Relaxed structures from a DFT study of an adlayer of acac on Rh(111)

They can include metastable forms and reference structures, such as a clean host or a free molecule. Learned potentials proposed many of the starting structures, and made any amorphous part.

A slab (C15H21O6Rh64), relaxed in rev-vdW-DF2 with the first 32 atoms held:
106
Lattice="10.7803 0 0 -5.3901 9.336 0 0 0 27.5" pbc="T T F"
Rh 0 1.556 6
Rh 2.695 1.556 6
Rh 5.39 1.556 6
Rh 8.085 1.556 6
Rh -1.347 3.89 6
Rh 1.347 3.89 6
Rh 4.043 3.89 6
Rh 6.738 3.89 6
Rh -2.695 6.224 6
Rh 0 6.224 6
Rh 2.695 6.224 6
Rh 5.39 6.224 6
Rh -4.043 8.558 6
Rh -1.348 8.558 6
Rh 1.348 8.558 6
Rh 4.043 8.558 6
Rh 1.347 0.778 8.2
Rh 4.043 0.778 8.2
Rh 6.738 0.778 8.2
Rh 9.433 0.778 8.2
Rh 0 3.112 8.2
Rh 2.695 3.112 8.2
Rh 5.39 3.112 8.2
Rh 8.085 3.112 8.2
Rh -1.347 5.446 8.2
Rh 1.347 5.446 8.2
Rh 4.043 5.446 8.2
Rh 6.738 5.446 8.2
Rh -2.695 7.78 8.2
Rh 0 7.78 8.2
Rh 2.695 7.78 8.2
Rh 5.39 7.78 8.2
Rh 5.39 4.68 10.336
Rh 1.336 6.994 10.343
Rh -0.004 9.331 10.326
Rh 8.088 0.002 10.366
Rh 10.766 0.011 10.416
Rh 1.337 2.346 10.362
Rh 4.039 2.346 10.356
Rh 6.734 2.33 10.386
Rh 9.427 2.331 10.417
Rh -0.012 4.661 10.39
Rh 2.684 4.658 10.405
Rh 8.086 4.664 10.41
Rh -1.363 7.007 10.407
Rh 4.032 7.01 10.37
Rh 6.73 7.008 10.37
Rh -2.713 9.327 10.383
Rh 5.356 1.537 12.502
Rh 2.71 1.57 12.47
Rh 6.712 3.882 12.529
Rh -0.006 6.223 12.515
Rh 2.67 6.227 12.501
Rh 5.366 6.264 12.545
Rh 1.367 8.518 12.537
Rh 8.032 1.537 12.62
Rh 0 1.575 12.557
Rh -1.382 3.901 12.605
Rh 4.078 3.934 12.563
Rh -4.039 8.558 12.567
Rh -1.297 8.565 12.568
Rh 4.009 8.572 12.608
Rh 1.376 3.899 12.739
Rh -2.724 6.24 12.657
O 5.098 0.421 14.286
O 5.654 4.207 14.295
O 0.455 1.833 14.532
C 5.732 5.581 14.484
C 0.967 9.205 14.454
C 7.419 0.949 14.605
C 1.394 2.758 14.641
C 7.165 6.045 14.638
O -3.945 8.43 14.637
O 3.959 8.88 14.692
O -1.345 3.995 14.754
C 1.029 4.191 14.798
H 3.045 1.361 14.883
H 7.007 1.848 15.092
H -3.003 5.28 15.134
C -3.35 7.394 15.087
C 8.674 0.494 15.182
H 3.724 5.759 15.247
H 0.214 7.322 15.172
C 2.666 2.3 15.324
H 3.461 3.057 15.301
H 1.798 4.777 15.313
C -0.299 4.329 15.36
C 4.748 6.039 15.54
H 1.948 7.58 15.51
C 0.967 8.07 15.464
H 4.786 7.126 15.676
H -1.889 8.591 16.112
C -2.428 7.645 16.248
H 2.412 2.064 16.377
H -1.723 6.823 16.397
C 9.134 1.066 16.491
H 8.933 2.145 16.518
H 4.993 5.532 16.494
H 0.708 8.465 16.468
H 10.201 0.864 16.643
C -0.387 4.657 16.829
H 0.166 5.58 17.058
H -1.43 4.746 17.155
H -3.052 7.728 17.156
H 8.543 0.599 17.3
H 0.099 3.846 17.399

A slab (C15H21O6Rh64), relaxed in rev-vdW-DF2 with the first 32 atoms held:
106
Lattice="10.7803 0 0 -5.3901 9.336 0 0 0 27.5" pbc="T T F"
Rh 0 1.556 6
Rh 2.695 1.556 6
Rh 5.39 1.556 6
Rh 8.085 1.556 6
Rh -1.347 3.89 6
Rh 1.347 3.89 6
Rh 4.043 3.89 6
Rh 6.738 3.89 6
Rh -2.695 6.224 6
Rh 0 6.224 6
Rh 2.695 6.224 6
Rh 5.39 6.224 6
Rh -4.043 8.558 6
Rh -1.348 8.558 6
Rh 1.348 8.558 6
Rh 4.043 8.558 6
Rh 1.347 0.778 8.2
Rh 4.043 0.778 8.2
Rh 6.738 0.778 8.2
Rh 9.433 0.778 8.2
Rh 0 3.112 8.2
Rh 2.695 3.112 8.2
Rh 5.39 3.112 8.2
Rh 8.085 3.112 8.2
Rh -1.347 5.446 8.2
Rh 1.347 5.446 8.2
Rh 4.043 5.446 8.2
Rh 6.738 5.446 8.2
Rh -2.695 7.78 8.2
Rh 0 7.78 8.2
Rh 2.695 7.78 8.2
Rh 5.39 7.78 8.2
Rh 5.378 4.66 10.35
Rh 2.694 0.008 10.373
Rh 5.388 0.003 10.361
Rh 8.085 0 10.42
Rh 10.771 0.011 10.394
Rh 1.324 2.331 10.373
Rh 4.018 2.321 10.373
Rh 6.728 2.342 10.405
Rh 9.417 2.328 10.42
Rh 8.074 4.648 10.397
Rh -0.022 4.663 10.366
Rh 2.676 4.65 10.354
Rh -1.354 7.009 10.361
Rh 1.359 7.009 10.355
Rh 4.042 7.008 10.36
Rh 6.71 6.999 10.383
Rh 5.369 1.56 12.535
Rh 3.999 3.858 12.472
Rh 0.003 6.226 12.491
Rh 2.682 6.203 12.497
Rh -2.67 6.265 12.493
Rh 1.371 8.499 12.55
Rh -4.004 8.553 12.514
Rh 2.698 1.538 12.571
Rh 8.069 1.539 12.602
Rh -1.383 3.892 12.588
Rh 1.317 3.92 12.589
Rh 6.699 3.921 12.586
Rh 4.074 8.536 12.596
Rh 0.022 1.558 12.655
Rh 5.399 6.214 12.659
Rh -1.303 8.561 12.674
O 2.117 1.359 14.505
C 4.413 5.859 14.529
O 0.856 8.282 14.515
C 5.33 1.183 14.583
C 0.901 1.949 14.603
C 1.044 3.475 14.629
O 6.29 4.323 14.578
C 5.881 5.588 14.643
C -0.271 9.011 14.618
O 7.721 1.576 14.68
O -1.256 4.133 14.669
H 3.85 4.932 14.735
O 3.954 8.213 14.689
H 4.468 1.683 15.048
C 6.599 1.597 15.229
H 1.982 3.727 15.155
C -0.095 4.203 15.166
H -2.979 6.321 15.186
C 3.839 7.051 15.162
H -4.277 7.538 15.406
C 6.756 6.473 15.493
H 0.073 0.252 15.641
H -1.369 7.427 15.571
H -2.196 9.025 15.62
C 0.062 1.345 15.713
H 9.799 1.681 15.675
C -1.23 8.508 15.678
H 0.515 6.023 16.066
C 0.069 5.064 16.385
C 3.183 6.934 16.508
H 2.253 7.521 16.509
H 6.669 6.158 16.552
H 0.51 1.638 16.684
C 6.543 2.008 16.673
H -0.787 8.698 16.677
H 5.847 2.854 16.771
H -0.91 5.272 16.834
H 2.986 5.891 16.786
H 7.537 2.303 17.03
H 0.742 4.602 17.121
H 6.148 1.179 17.284
H 3.862 7.373 17.259

A slab (C15H21O6Rh64), relaxed in rev-vdW-DF2 with the first 32 atoms held:
106
Lattice="10.7803 0 0 -5.3901 9.336 0 0 0 27.5" pbc="T T F"
Rh 0 1.556 6
Rh 2.695 1.556 6
Rh 5.39 1.556 6
Rh 8.085 1.556 6
Rh -1.347 3.89 6
Rh 1.347 3.89 6
Rh 4.043 3.89 6
Rh 6.738 3.89 6
Rh -2.695 6.224 6
Rh 0 6.224 6
Rh 2.695 6.224 6
Rh 5.39 6.224 6
Rh -4.043 8.558 6
Rh -1.348 8.558 6
Rh 1.348 8.558 6
Rh 4.043 8.558 6
Rh 1.347 0.778 8.2
Rh 4.043 0.778 8.2
Rh 6.738 0.778 8.2
Rh 9.433 0.778 8.2
Rh 0 3.112 8.2
Rh 2.695 3.112 8.2
Rh 5.39 3.112 8.2
Rh 8.085 3.112 8.2
Rh -1.347 5.446 8.2
Rh 1.347 5.446 8.2
Rh 4.043 5.446 8.2
Rh 6.738 5.446 8.2
Rh -2.695 7.78 8.2
Rh 0 7.78 8.2
Rh 2.695 7.78 8.2
Rh 5.39 7.78 8.2
Rh -1.356 6.994 10.326
Rh 1.343 7 10.338
Rh 2.698 0.006 10.357
Rh 5.382 0.004 10.396
Rh 8.083 0.014 10.366
Rh 10.757 0.002 10.361
Rh 4.051 2.344 10.376
Rh 6.739 2.34 10.427
Rh -1.357 2.354 10.386
Rh 1.344 2.356 10.375
Rh -0.006 4.665 10.372
Rh 2.697 4.661 10.389
Rh 5.379 4.676 10.419
Rh 8.07 4.672 10.413
Rh 4.03 7.005 10.355
Rh 6.715 6.994 10.365
Rh 2.675 1.543 12.517
Rh 0.013 1.574 12.497
Rh 2.666 6.207 12.486
Rh -2.729 6.261 12.507
Rh -4.05 8.606 12.468
Rh 1.346 8.552 12.488
Rh 5.394 1.512 12.568
Rh 8.122 1.552 12.599
Rh 1.332 3.897 12.627
Rh 4.029 3.868 12.635
Rh 6.736 3.901 12.598
Rh 0.034 6.239 12.551
Rh 5.346 6.265 12.575
Rh -1.354 8.509 12.566
Rh -1.342 3.932 12.65
Rh 4.042 8.567 12.678
O -1.921 7.119 14.253
C -0.793 6.326 14.456
C -1.164 4.869 14.608
O 5.057 6.702 14.582
C 3.261 8.325 14.626
O 8.178 1.341 14.733
O 5.276 1.509 14.673
O 1.038 3.907 14.75
O 6.59 4.114 14.695
C 4.704 7.984 14.653
C 4.229 3.68 14.767
H 2.651 7.436 14.841
C 4.222 2.208 14.89
C -0.175 3.968 15.149
H -2.159 4.748 15.061
H -4.075 8.638 15.052
H 3.346 4.123 15.244
C 8.16 0.21 15.277
H 0.079 0.585 15.276
C 5.5 4.216 15.294
H 0.315 7.978 15.268
H 3.085 0.47 15.421
H 2.135 2.02 15.435
C -5.097 8.852 15.403
C 0.091 6.932 15.525
C 3.101 1.545 15.643
H 1.025 6.364 15.639
H -1.582 2.791 16.259
C -0.556 3.17 16.368
H -0.452 6.923 16.491
H 5.642 8.592 16.48
H 0.143 2.345 16.553
C 7.642 0.137 16.689
H 6.624 0.556 16.715
H 3.314 1.674 16.724
C 5.521 4.739 16.703
H 4.629 5.35 16.898
H 6.429 5.33 16.875
H 2.248 8.448 17.079
H -0.538 3.847 17.24
H 8.278 0.766 17.334
H 5.505 3.881 17.399

A slab (C20H28O8Rh64), relaxed in rev-vdW-DF2 with the first 32 atoms held:
120
Lattice="10.7803 0 0 -5.3901 9.336 0 0 0 27.5" pbc="T T F"
Rh 0 1.556 6
Rh 2.695 1.556 6
Rh 5.39 1.556 6
Rh 8.085 1.556 6
Rh -1.347 3.89 6
Rh 1.347 3.89 6
Rh 4.043 3.89 6
Rh 6.738 3.89 6
Rh -2.695 6.224 6
Rh 0 6.224 6
Rh 2.695 6.224 6
Rh 5.39 6.224 6
Rh -4.043 8.558 6
Rh -1.348 8.558 6
Rh 1.348 8.558 6
Rh 4.043 8.558 6
Rh 1.347 0.778 8.2
Rh 4.043 0.778 8.2
Rh 6.738 0.778 8.2
Rh 9.433 0.778 8.2
Rh 0 3.112 8.2
Rh 2.695 3.112 8.2
Rh 5.39 3.112 8.2
Rh 8.085 3.112 8.2
Rh -1.347 5.446 8.2
Rh 1.347 5.446 8.2
Rh 4.043 5.446 8.2
Rh 6.738 5.446 8.2
Rh -2.695 7.78 8.2
Rh 0 7.78 8.2
Rh 2.695 7.78 8.2
Rh 5.39 7.78 8.2
Rh 2.69 4.67 10.316
Rh 4.042 7.014 10.346
Rh 2.699 0.003 10.365
Rh 5.388 0.003 10.416
Rh 8.079 0.009 10.429
Rh 10.773 0.009 10.366
Rh 1.336 2.316 10.392
Rh 4.029 2.322 10.353
Rh 6.72 2.325 10.39
Rh 9.419 2.346 10.422
Rh -2.691 4.666 10.389
Rh -0.015 4.665 10.353
Rh 5.398 4.673 10.367
Rh -1.357 7.003 10.419
Rh 1.338 7.018 10.356
Rh 6.731 6.995 10.377
Rh 1.362 3.891 12.461
Rh 4.016 3.919 12.452
Rh 2.7 6.203 12.469
Rh -4.024 8.561 12.47
Rh -0.025 1.555 12.611
Rh 5.35 1.566 12.55
Rh 8.044 1.571 12.582
Rh -1.305 3.915 12.614
Rh 6.744 3.903 12.566
Rh -2.727 6.224 12.58
Rh -0.01 6.233 12.559
Rh 5.342 6.212 12.57
Rh -1.364 8.547 12.59
Rh 1.352 8.521 12.616
Rh 4.029 8.558 12.567
Rh 2.672 1.591 12.694
H 1.228 5.736 13.921
H 5.569 8.475 14.016
O 4.871 1.781 14.559
C 3.596 2.136 14.627
C 6.798 3.914 14.648
C 2.524 1.138 14.749
O -0.348 1.462 14.729
O 7.707 1.693 14.68
O -0.927 4.088 14.732
O -2.964 6.095 14.689
C 0.345 6.089 14.688
O 4.931 6.191 14.673
O 1.281 8.268 14.728
O -1.588 8.477 14.705
C 4.647 8.501 14.723
H 5.725 4.104 14.852
H 3.839 4.305 14.939
H 1.623 1.546 15.203
C -2.477 9.182 15.244
C 7.091 2.586 15.283
C 3.28 3.443 15.335
H 2.209 3.671 15.256
C -0.224 4.946 15.349
C 7.425 5.092 15.312
C 4.51 7.214 15.309
C 0.702 7.311 15.334
C 10.016 0.443 15.357
H 3.539 3.325 16.409
H -3.876 8.019 16.354
C -3.067 8.737 16.559
H 6.275 1.211 16.669
C 6.624 2.25 16.686
H 3.599 5.891 16.716
C 3.942 6.934 16.676
C 9.625 0.663 16.794
H 0.185 3.481 16.831
C 0.106 4.576 16.786
C 7.472 5.182 16.819
C 0.359 7.591 16.782
H 3.114 7.606 16.915
H 0.211 8.671 16.9
H 8.596 0.323 16.964
H 9.69 1.735 17.016
H 5.808 2.907 17.009
H 1.911 0.251 17.12
H 1.053 5.018 17.119
H -2.816 6.11 17.123
H -0.554 7.069 17.087
H 6.446 5.164 17.222
H -2.307 8.23 17.165
H 8.005 4.327 17.25
H 7.448 2.328 17.411
H 10.285 0.108 17.479
H -0.68 4.886 17.491
H 4.717 7.071 17.45
H 1.167 7.271 17.459

A slab (C20H28O8Rh64), relaxed in rev-vdW-DF2 with the first 32 atoms held:
120
Lattice="10.7803 0 0 -5.3901 9.336 0 0 0 27.5" pbc="T T F"
Rh 0 1.556 6
Rh 2.695 1.556 6
Rh 5.39 1.556 6
Rh 8.085 1.556 6
Rh -1.347 3.89 6
Rh 1.347 3.89 6
Rh 4.043 3.89 6
Rh 6.738 3.89 6
Rh -2.695 6.224 6
Rh 0 6.224 6
Rh 2.695 6.224 6
Rh 5.39 6.224 6
Rh -4.043 8.558 6
Rh -1.348 8.558 6
Rh 1.348 8.558 6
Rh 4.043 8.558 6
Rh 1.347 0.778 8.2
Rh 4.043 0.778 8.2
Rh 6.738 0.778 8.2
Rh 9.433 0.778 8.2
Rh 0 3.112 8.2
Rh 2.695 3.112 8.2
Rh 5.39 3.112 8.2
Rh 8.085 3.112 8.2
Rh -1.347 5.446 8.2
Rh 1.347 5.446 8.2
Rh 4.043 5.446 8.2
Rh 6.738 5.446 8.2
Rh -2.695 7.78 8.2
Rh 0 7.78 8.2
Rh 2.695 7.78 8.2
Rh 5.39 7.78 8.2
Rh 2.67 0.01 10.39
Rh 5.384 0.005 10.373
Rh 8.06 0.01 10.39
Rh 10.774 0.005 10.373
Rh 1.336 2.333 10.411
Rh 4.028 2.329 10.362
Rh 6.726 2.333 10.411
Rh 9.418 2.329 10.362
Rh -0.006 4.673 10.372
Rh 2.67 4.678 10.39
Rh 5.384 4.673 10.372
Rh 8.06 4.678 10.39
Rh -1.363 6.997 10.362
Rh 1.336 7.001 10.411
Rh 4.028 6.997 10.362
Rh 6.726 7.001 10.411
Rh -1.369 3.88 12.485
Rh 4.021 3.88 12.485
Rh -1.369 8.548 12.485
Rh 4.021 8.548 12.485
Rh 0.017 1.518 12.571
Rh 5.407 1.518 12.571
Rh 1.323 3.884 12.565
Rh 6.713 3.884 12.565
Rh 0.017 6.186 12.571
Rh 5.407 6.186 12.571
Rh -4.067 8.552 12.565
Rh 1.323 8.552 12.565
Rh 2.741 1.574 12.678
Rh 8.131 1.574 12.678
Rh -2.649 6.242 12.679
Rh 2.741 6.242 12.679
C -1.424 3.546 14.504
C 3.966 3.546 14.504
C -1.423 8.213 14.503
C 3.968 8.214 14.503
O -0.476 1.393 14.597
O 4.914 1.393 14.597
C 3.74 2.068 14.649
C 9.13 2.068 14.649
O 0.973 3.918 14.638
O 6.363 3.918 14.638
O -0.476 6.06 14.597
O 4.915 6.061 14.597
C -1.651 6.735 14.648
C 3.74 6.736 14.649
O -4.416 8.587 14.638
O 0.974 8.586 14.638
H -2.287 4.074 14.902
H 3.103 4.074 14.902
H -2.286 8.742 14.901
H 3.104 8.742 14.901
C -0.166 3.987 15.17
C 5.224 3.987 15.17
C -0.164 8.652 15.171
C 5.226 8.653 15.171
H 1.894 2.326 15.712
H 7.284 2.327 15.712
H -3.486 7.008 15.724
H 1.905 7.009 15.725
H 2.474 0.664 15.793
H 7.863 0.664 15.792
C 2.793 1.709 15.785
C 8.183 1.709 15.784
H -2.931 5.336 15.783
H 2.458 5.336 15.782
C -2.597 6.376 15.785
C 2.794 6.376 15.785
H 3.299 1.929 16.745
H 8.689 1.928 16.745
C -0.175 4.131 16.673
C 5.215 4.132 16.673
H -2.083 6.577 16.746
H 3.309 6.576 16.746
C -0.175 8.797 16.674
C 5.215 8.797 16.674
H 0.582 0.191 16.992
H 5.972 0.19 16.992
H 0.578 4.865 16.991
H 5.965 4.868 16.991
H 0.097 3.15 17.101
H 5.49 3.151 17.101
H -1.162 4.413 17.055
H 4.227 4.411 17.055
H 0.09 7.814 17.102
H 5.481 7.814 17.101
H -1.161 9.085 17.054
H 4.229 9.085 17.054

A slab (C20H28O8Rh64), relaxed in rev-vdW-DF2 with the first 32 atoms held:
120
Lattice="10.7803 0 0 -5.3901 9.336 0 0 0 27.5" pbc="T T F"
Rh 0 1.556 6
Rh 2.695 1.556 6
Rh 5.39 1.556 6
Rh 8.085 1.556 6
Rh -1.347 3.89 6
Rh 1.347 3.89 6
Rh 4.043 3.89 6
Rh 6.738 3.89 6
Rh -2.695 6.224 6
Rh 0 6.224 6
Rh 2.695 6.224 6
Rh 5.39 6.224 6
Rh -4.043 8.558 6
Rh -1.348 8.558 6
Rh 1.348 8.558 6
Rh 4.043 8.558 6
Rh 1.347 0.778 8.2
Rh 4.043 0.778 8.2
Rh 6.738 0.778 8.2
Rh 9.433 0.778 8.2
Rh 0 3.112 8.2
Rh 2.695 3.112 8.2
Rh 5.39 3.112 8.2
Rh 8.085 3.112 8.2
Rh -1.347 5.446 8.2
Rh 1.347 5.446 8.2
Rh 4.043 5.446 8.2
Rh 6.738 5.446 8.2
Rh -2.695 7.78 8.2
Rh 0 7.78 8.2
Rh 2.695 7.78 8.2
Rh 5.39 7.78 8.2
Rh 2.69 4.687 10.344
Rh 0.006 0.01 10.364
Rh 2.7 0.005 10.366
Rh 5.379 0.009 10.378
Rh 8.096 0.009 10.396
Rh 1.345 2.324 10.397
Rh 4.021 2.335 10.359
Rh 6.718 2.33 10.383
Rh 9.423 2.336 10.408
Rh -0.022 4.665 10.367
Rh 5.39 4.677 10.373
Rh 8.085 4.662 10.389
Rh -1.357 6.992 10.413
Rh 1.33 7.009 10.355
Rh 4.038 7.007 10.374
Rh 6.737 6.997 10.38
Rh 5.352 1.554 12.542
Rh 1.354 3.88 12.466
Rh 4.018 3.919 12.463
Rh 2.686 6.255 12.539
Rh -3.999 8.561 12.468
Rh 1.34 8.569 12.486
Rh -0.012 1.557 12.6
Rh 8.043 1.56 12.579
Rh -1.347 3.888 12.601
Rh 6.727 3.898 12.565
Rh -2.722 6.211 12.593
Rh -0.004 6.21 12.614
Rh 5.356 6.22 12.581
Rh -1.321 8.527 12.571
Rh 4.037 8.585 12.572
Rh 2.692 1.573 12.737
H 5.623 8.543 13.98
H 1.161 4.643 14.163
O 4.903 1.745 14.562
C 6.726 3.877 14.644
C 0.463 5.479 14.588
O 2.456 6.677 14.597
O -0.281 1.523 14.704
O 7.68 1.654 14.678
C 3.618 2.069 14.661
O -2.995 6.055 14.726
O 5.069 6.25 14.706
O -1.446 8.399 14.685
C 2.59 1.017 14.768
O -1.269 3.927 14.77
H 5.645 3.999 14.843
C 4.76 8.556 14.754
H 3.73 4.253 14.991
C 1.304 6.51 15.111
H 1.687 1.373 15.262
C 7.071 2.553 15.283
C 7.29 5.085 15.326
C -2.303 9.097 15.272
C 10.135 0.5 15.366
C 3.301 3.339 15.438
C -0.494 4.727 15.354
C 4.699 7.272 15.365
H 2.215 3.476 15.517
H 1.353 8.435 16
C 0.925 7.447 16.226
H -0.16 7.543 16.302
H 3.713 3.226 16.462
H -3.768 8.343 16.621
H 6.375 1.16 16.734
C 6.669 2.217 16.707
C -2.733 8.716 16.666
C 9.82 0.753 16.819
C 7.146 5.211 16.826
C 4.292 7.019 16.797
C -0.432 4.708 16.862
H 4.003 5.965 16.901
H -0.913 1.832 16.997
H 8.817 0.388 17.079
H 5.832 2.831 17.057
H 6.104 5.027 17.113
H 3.453 7.653 17.096
H -2.088 7.929 17.074
H 0.614 4.622 17.195
H -3.334 6.211 17.152
H 1.333 7.088 17.186
H 2.668 0.258 17.332
H -1.004 3.859 17.254
H 7.76 4.468 17.346
H -0.835 5.636 17.293
H 7.518 2.356 17.396
H 10.543 0.249 17.479
H 5.126 7.225 17.487

A slab (C20H28O8Rh64), relaxed in rev-vdW-DF2 with the first 32 atoms held:
120
Lattice="10.7803 0 0 -5.3901 9.336 0 0 0 27.5" pbc="T T F"
Rh 0 1.556 6
Rh 2.695 1.556 6
Rh 5.39 1.556 6
Rh 8.085 1.556 6
Rh -1.347 3.89 6
Rh 1.347 3.89 6
Rh 4.043 3.89 6
Rh 6.738 3.89 6
Rh -2.695 6.224 6
Rh 0 6.224 6
Rh 2.695 6.224 6
Rh 5.39 6.224 6
Rh -4.043 8.558 6
Rh -1.348 8.558 6
Rh 1.348 8.558 6
Rh 4.043 8.558 6
Rh 1.347 0.778 8.2
Rh 4.043 0.778 8.2
Rh 6.738 0.778 8.2
Rh 9.433 0.778 8.2
Rh 0 3.112 8.2
Rh 2.695 3.112 8.2
Rh 5.39 3.112 8.2
Rh 8.085 3.112 8.2
Rh -1.347 5.446 8.2
Rh 1.347 5.446 8.2
Rh 4.043 5.446 8.2
Rh 6.738 5.446 8.2
Rh -2.695 7.78 8.2
Rh 0 7.78 8.2
Rh 2.695 7.78 8.2
Rh 5.39 7.78 8.2
Rh -4.041 7.008 10.345
Rh 2.692 0.014 10.36
Rh 8.068 0.005 10.431
Rh 10.769 0.011 10.359
Rh 1.327 2.322 10.402
Rh 4.022 2.328 10.357
Rh 6.712 2.312 10.384
Rh 9.413 2.339 10.429
Rh -0.006 4.66 10.359
Rh 2.688 4.69 10.351
Rh 5.385 4.67 10.35
Rh 8.09 4.657 10.367
Rh -1.335 7.008 10.368
Rh 1.361 7.011 10.391
Rh 4.054 7.005 10.382
Rh -0.009 9.331 10.409
Rh 1.362 3.898 12.473
Rh 4.017 3.907 12.462
Rh 6.778 3.907 12.507
Rh -2.687 6.241 12.468
Rh -0.028 6.237 12.547
Rh -4.053 8.552 12.471
Rh -0.035 1.537 12.62
Rh 5.328 1.531 12.552
Rh 8.027 1.574 12.597
Rh -1.309 3.923 12.619
Rh 2.764 6.221 12.597
Rh 5.459 6.187 12.573
Rh -1.404 8.543 12.578
Rh 1.313 8.534 12.62
Rh 4.012 8.571 12.552
Rh 2.656 1.598 12.684
H 1.029 5.769 14.009
H 5.091 8.167 14.025
H 5.735 3.642 14.052
O 4.867 1.638 14.589
C 2.481 1.18 14.742
O -0.334 1.328 14.72
O 7.681 1.735 14.694
C 3.629 2.08 14.679
C 6.696 3.887 14.652
O -1.007 4.092 14.742
O 5.949 6.122 14.7
C 0.15 6.156 14.706
O 3.12 6.364 14.682
O 1.059 8.346 14.706
O -1.889 8.359 14.687
C 4.183 8.477 14.719
H 4.046 4.216 15.042
H 1.603 1.657 15.178
C 6.598 5.162 15.246
C -2.686 9.176 15.218
C 7.151 2.684 15.32
H 2.363 3.727 15.312
C 0.471 7.404 15.323
C 9.878 0.38 15.35
C 3.408 3.398 15.402
C -0.394 5.001 15.374
C 3.618 7.315 15.351
H -2.665 6.244 16.222
H -4.229 8.157 16.272
H 3.639 3.231 16.474
C 7.34 5.516 16.505
C -3.367 8.801 16.509
C 9.58 0.674 16.799
C 6.835 2.445 16.784
C -0.091 4.684 16.828
C 3.66 7.051 16.841
C 0.105 7.735 16.754
H -0.038 8.821 16.826
H 6.507 1.402 16.878
H -0.026 3.592 16.92
H 1.673 0.358 17.041
H 8.544 0.416 17.042
H 9.737 1.744 16.972
H 7.822 4.655 16.97
H 3.379 6.003 17.011
H 6.032 3.107 17.129
H 0.861 5.13 17.148
H -0.81 7.225 17.073
H 6.667 5.999 17.229
H 4.667 7.226 17.247
H -2.686 8.234 17.156
H 7.713 2.588 17.429
H 0.908 7.437 17.445
H 2.968 7.699 17.395
H 10.238 0.105 17.471
H -0.878 5.037 17.51

A slab (C25H35O10Rh64), relaxed in rev-vdW-DF2 with the first 32 atoms held:
134
Lattice="10.7803 0 0 -5.3901 9.336 0 0 0 27.5" pbc="T T F"
Rh 0 1.556 6
Rh 2.695 1.556 6
Rh 5.39 1.556 6
Rh 8.085 1.556 6
Rh -1.347 3.89 6
Rh 1.347 3.89 6
Rh 4.043 3.89 6
Rh 6.738 3.89 6
Rh -2.695 6.224 6
Rh 0 6.224 6
Rh 2.695 6.224 6
Rh 5.39 6.224 6
Rh -4.043 8.558 6
Rh -1.348 8.558 6
Rh 1.348 8.558 6
Rh 4.043 8.558 6
Rh 1.347 0.778 8.2
Rh 4.043 0.778 8.2
Rh 6.738 0.778 8.2
Rh 9.433 0.778 8.2
Rh 0 3.112 8.2
Rh 2.695 3.112 8.2
Rh 5.39 3.112 8.2
Rh 8.085 3.112 8.2
Rh -1.347 5.446 8.2
Rh 1.347 5.446 8.2
Rh 4.043 5.446 8.2
Rh 6.738 5.446 8.2
Rh -2.695 7.78 8.2
Rh 0 7.78 8.2
Rh 2.695 7.78 8.2
Rh 5.39 7.78 8.2
Rh 8.085 0.013 10.349
Rh 6.722 6.993 10.346
Rh 5.383 9.335 10.342
Rh 2.688 0.001 10.354
Rh 5.396 0.016 10.37
Rh 1.341 2.329 10.418
Rh 4.04 2.323 10.408
Rh -1.338 2.359 10.374
Rh 6.739 2.355 10.366
Rh 2.674 4.648 10.421
Rh -2.675 4.678 10.396
Rh 0.003 4.703 10.375
Rh 5.366 4.658 10.365
Rh -1.357 7.019 10.374
Rh 1.359 6.993 10.384
Rh 4.044 6.968 10.408
Rh 6.746 3.901 12.51
Rh -2.716 6.27 12.524
Rh 4.048 8.525 12.479
Rh -4.084 8.559 12.467
Rh -1.373 8.593 12.526
Rh 1.379 8.565 12.478
Rh -0.027 1.499 12.574
Rh 2.684 1.532 12.572
Rh 8.106 1.525 12.554
Rh 5.475 1.58 12.592
Rh -1.33 3.945 12.565
Rh 1.302 3.899 12.574
Rh 3.998 3.856 12.566
Rh 2.68 6.224 12.635
Rh -0.038 6.307 12.586
Rh 5.379 6.197 12.722
H 8.324 2.606 14.085
H -0.468 9.254 14.105
O -0.101 3.937 14.295
H 6.773 4.347 14.393
C 5.888 5.073 14.474
O -3.124 6.651 14.501
O -0.266 1.18 14.63
O 2.713 1.323 14.614
H 1.476 8.303 14.575
O 5.853 1.764 14.72
O 3.979 3.713 14.661
O 2.533 5.87 14.666
O -0.229 6.647 14.674
C -1.311 8.74 14.698
C 8.207 1.657 14.759
C 6.388 6.394 14.76
H 3.222 8.439 14.825
C 3.221 0.386 15.304
C 9.467 1.274 15.348
C 4.848 4.38 15.253
C -0.792 7.564 15.344
C 2.284 8.131 15.322
C 6.92 1.66 15.406
H -2.063 5.027 15.354
H 5.894 8.378 15.376
C -0.228 3.973 15.611
C 2.382 6.7 15.649
C 5.744 7.345 15.724
H 1.734 3.292 15.826
H 4.676 7.153 15.859
C -1.577 4.402 16.112
H 2.093 8.714 16.218
H 8.566 3.531 16.304
C 0.843 3.591 16.384
C 4.946 4.369 16.741
H 6.235 7.238 16.71
C 2.852 0.432 16.758
C 9.679 0.944 16.8
C -0.748 7.383 16.835
H 2.248 1.323 16.948
C 6.699 1.614 16.897
H -0.03 0.803 16.972
H 5.985 4.165 17.038
H -1.509 4.963 17.045
C 2.435 6.25 16.969
H 9.132 0.043 17.115
H 5.629 1.737 17.092
H 2.57 5.184 17.098
H 4.699 5.366 17.132
H -0.121 6.515 17.057
H -3.093 8.868 17.055
H 4.25 3.643 17.185
H -1.755 7.238 17.251
H -0.299 8.258 17.325
H 3.744 0.487 17.397
H 7.035 0.675 17.363
H 9.325 1.755 17.448
H 7.249 2.419 17.409
C 0.988 3.51 17.815
C 2.385 7.027 18.175
O 2.081 3.123 18.289
O 2.143 8.256 18.263
H -1.071 3.454 18.602
C -0.091 3.903 18.812
H -0.224 4.997 18.82
H 2.749 5.197 19.348
C 2.672 6.284 19.47
H 0.242 3.591 19.809
H 3.616 6.671 19.888
H 1.887 6.524 20.203
